Relaxed structures: Fm-3m MgS(100) on Immm Rb2PtS2(001)

2 cells of MgS(100) on 1 of Rb2PtS2(001), with [011] along [100]; the film is strained by −0.6% and −0.9% in the plane and +0.7% along its normal. The learned potential PET-MAD placed the film on the substrate, for up to three pairs of terminations. DFT then relaxed up to 6 Å on each side of the interface, with the rest of the substrate held and the rest of the film rigid, and the same atoms of each slab alone.

The interface (14 Mg, 5 Pt, 10 Rb and 24 S atoms), relaxed in r2SCAN+rVV10:
53
Lattice="3.6415 0 0 0 7.2623 0 0 0 56" pbc="T T F"
Rb 1.82 3.635 7.075
Pt 1.814 0.001 8.738
S 3.637 1.522 8.736
S 3.634 5.741 8.736
Rb 1.814 3.631 10.693
Rb 0.001 7.261 11.772
S 1.821 2.104 13.671
Pt 0 3.631 13.671
S 1.821 5.158 13.671
Rb 0 0 15.549
Rb 1.821 3.631 16.69
Pt 1.821 0 18.567
S 0 1.527 18.567
S 0 5.736 18.567
Rb 1.821 3.631 20.445
Rb 0 0 21.585
S 1.821 2.104 23.463
Pt 0 3.631 23.463
S 1.821 5.158 23.463
Rb 0.001 7.258 25.392
Rb 1.824 3.626 26.453
S 0.005 1.507 28.413
S 0.005 5.736 28.421
Pt 1.825 7.252 28.433
Rb 1.827 3.616 30.006
S 1.854 1.805 33.108
S 1.854 5.392 33.108
Mg 0.033 7.23 33.161
Mg 0.032 3.598 33.39
Mg 1.854 1.765 35.749
Mg 1.854 5.432 35.749
S 0.033 3.599 35.846
S 0.033 7.23 35.77
S 1.854 1.782 38.402
Mg 0.034 3.598 38.402
S 1.854 5.414 38.402
Mg 0.034 7.229 38.402
Mg 1.854 1.782 41.009
S 0.034 3.598 41.009
Mg 1.854 5.414 41.009
S 0.034 7.229 41.009
S 1.854 1.782 43.616
Mg 0.034 3.598 43.616
S 1.854 5.414 43.616
Mg 0.034 7.229 43.616
S 0.033 3.595 46.191
S 0.033 7.226 46.191
Mg 1.854 1.781 46.273
Mg 1.854 5.412 46.273
Mg 0.031 3.596 48.707
Mg 0.031 7.228 48.707
S 1.853 1.778 48.894
S 1.853 5.41 48.894

The strained slab of Fm-3m MgS(100) alone (14 Mg and 14 S atoms), relaxed in r2SCAN+rVV10:
28
Lattice="3.6415 0 0 0 7.2623 0 0 0 28.8" pbc="T T F"
S 1.855 1.78 6.501
S 1.855 5.412 6.501
Mg 0.034 3.596 6.692
Mg 0.034 7.227 6.692
Mg 1.855 1.781 9.139
Mg 1.855 5.412 9.139
S 0.034 3.596 9.204
S 0.034 7.228 9.204
S 1.856 1.782 11.793
Mg 0.035 3.597 11.793
S 1.856 5.413 11.793
Mg 0.035 7.229 11.793
Mg 1.856 1.782 14.4
S 0.035 3.597 14.4
Mg 1.856 5.413 14.4
S 0.035 7.229 14.4
S 1.856 1.782 17.007
Mg 0.035 3.597 17.007
S 1.856 5.413 17.007
Mg 0.035 7.229 17.007
S 0.034 3.594 19.581
S 0.034 7.226 19.581
Mg 1.855 1.781 19.664
Mg 1.855 5.412 19.664
Mg 0.032 3.596 22.098
Mg 0.032 7.227 22.098
S 1.854 1.778 22.284
S 1.854 5.409 22.284
